Relaxed crystal structures

ZrSnSe4 (Cmc21), relaxed in rev-vdW-DF2:
{"group": "Cmc2_1", "cell": {"a": 3.806, "b": 15.294, "c": 10.92}, "sites": [["Zr", "4a", 0, 0.3534, 0.25], ["Sn", "4a", 0, 0.2192, 0.0488], ["Se", "4a", 0, 0.7293, 0.3133], ["Se", "4a", 0, 0.9842, 0.2687], ["Se", "4a", 0, 0.9061, 0.0788], ["Se", "4a", 0, 0.3962, 0.5042]]}

ZrSnSe3 (R-3), relaxed in rev-vdW-DF2:
{"group": "R-3", "cell": {"a": 6.944, "c": 19.926}, "sites": [["Zr", "6c", 0, 0, 0.157], ["Sn", "6c", 0, 0, 0.3564], ["Se", "18f", 0.3202, 0.0314, 0.2449]]}

Pb6Zr5Se16 (C2/m), relaxed in rev-vdW-DF2:
{"group": "C2/m", "cell": {"a": 6.354, "b": 18.663, "c": 12.555, "beta": 98.59}, "sites": [["Zr", "2a", 0, 0, 0], ["Zr", "4g", 0, 0.2, 0], ["Zr", "4g", 0, 0.3999, 0], ["Pb", "4i", 0.2062, 0, 0.3862], ["Pb", "8j", 0.2162, 0.333, 0.3811], ["Se", "4i", 0.3749, 0, 0.1307], ["Se", "8j", 0.3734, 0.2002, 0.1311], ["Se", "8j", 0.3741, 0.4, 0.1314], ["Se", "4i", 0.7179, 0, 0.3854], ["Se", "8j", 0.7176, 0.334, 0.3915]]}

Bi6Zr5Se16 (C2/m), relaxed in rev-vdW-DF2:
{"group": "C2/m", "cell": {"a": 6.356, "b": 18.537, "c": 12.18, "beta": 98.84}, "sites": [["Zr", "2a", 0, 0, 0], ["Zr", "4g", 0, 0.1998, 0], ["Zr", "4g", 0, 0.399, 0], ["Bi", "4i", 0.2158, 0, 0.3768], ["Bi", "8j", 0.2228, 0.3336, 0.3736], ["Se", "4i", 0.3743, 0, 0.1352], ["Se", "8j", 0.3759, 0.2009, 0.1373], ["Se", "8j", 0.3744, 0.3999, 0.1375], ["Se", "4i", 0.6978, 0, 0.3936], ["Se", "8j", 0.703, 0.3331, 0.3967]]}

Bi5Zr5Se16 (Cm), relaxed in rev-vdW-DF2:
{"group": "Cm", "cell": {"a": 6.391, "b": 18.336, "c": 12.167, "beta": 99.6}, "sites": [["Zr", "2a", 0, 0, 0], ["Zr", "4b", 0.0057, 0.1997, 0.0063], ["Zr", "4b", 0.0041, 0.4004, 0.0026], ["Bi", "2a", 0.2198, 0, 0.3887], ["Bi", "4b", 0.2199, 0.3466, 0.3861], ["Bi", "4b", 0.7737, 0.3379, 0.6296], ["Se", "2a", 0.3776, 0, 0.139], ["Se", "2a", 0.6251, 0, 0.8641], ["Se", "4b", 0.3831, 0.2001, 0.1425], ["Se", "4b", 0.629, 0.2012, 0.868], ["Se", "4b", 0.3794, 0.4011, 0.1413], ["Se", "4b", 0.6269, 0.3994, 0.8662], ["Se", "2a", 0.6652, 0, 0.446], ["Se", "2a", 0.187, 0, 0.6062], ["Se", "4b", 0.7031, 0.3365, 0.3995], ["Se", "4b", 0.309, 0.3248, 0.6114]]}

Zr5Sn6Se16 (Cm), relaxed in rev-vdW-DF2:
{"group": "Cm", "cell": {"a": 6.37, "b": 18.461, "c": 12.434, "beta": 98.56}, "sites": [["Zr", "2a", 0, 0, 0], ["Zr", "4b", 0.002, 0.2, 0.003], ["Zr", "4b", 0.0006, 0.3999, 0.0015], ["Sn", "2a", 0.2545, 0, 0.3907], ["Sn", "2a", 0.8245, 0, 0.6148], ["Sn", "4b", 0.2574, 0.3333, 0.3834], ["Sn", "4b", 0.8242, 0.3328, 0.6194], ["Se", "2a", 0.3714, 0, 0.1333], ["Se", "2a", 0.6264, 0, 0.8684], ["Se", "4b", 0.3747, 0.1998, 0.1358], ["Se", "4b", 0.6291, 0.2005, 0.8698], ["Se", "4b", 0.3729, 0.4006, 0.1347], ["Se", "4b", 0.628, 0.3994, 0.8681], ["Se", "2a", 0.7081, 0, 0.3935], ["Se", "2a", 0.2732, 0, 0.6126], ["Se", "4b", 0.7082, 0.3344, 0.3989], ["Se", "4b", 0.268, 0.3342, 0.6041]]}

ZrSn2Se4 (Pnma), relaxed in rev-vdW-DF2:
{"group": "Pnma", "cell": {"a": 12.532, "b": 3.976, "c": 15.052}, "sites": [["Zr", "4c", 0.3179, 0.25, 0.3383], ["Sn", "4c", 0.3384, 0.75, 0.5665], ["Sn", "4c", 0.0296, 0.75, 0.3981], ["Se", "4c", 0.1913, 0.75, 0.2707], ["Se", "4c", 0.4143, 0.25, 0.1808], ["Se", "4c", 0.209, 0.25, 0.4904], ["Se", "4c", 0.4477, 0.75, 0.4008]]}
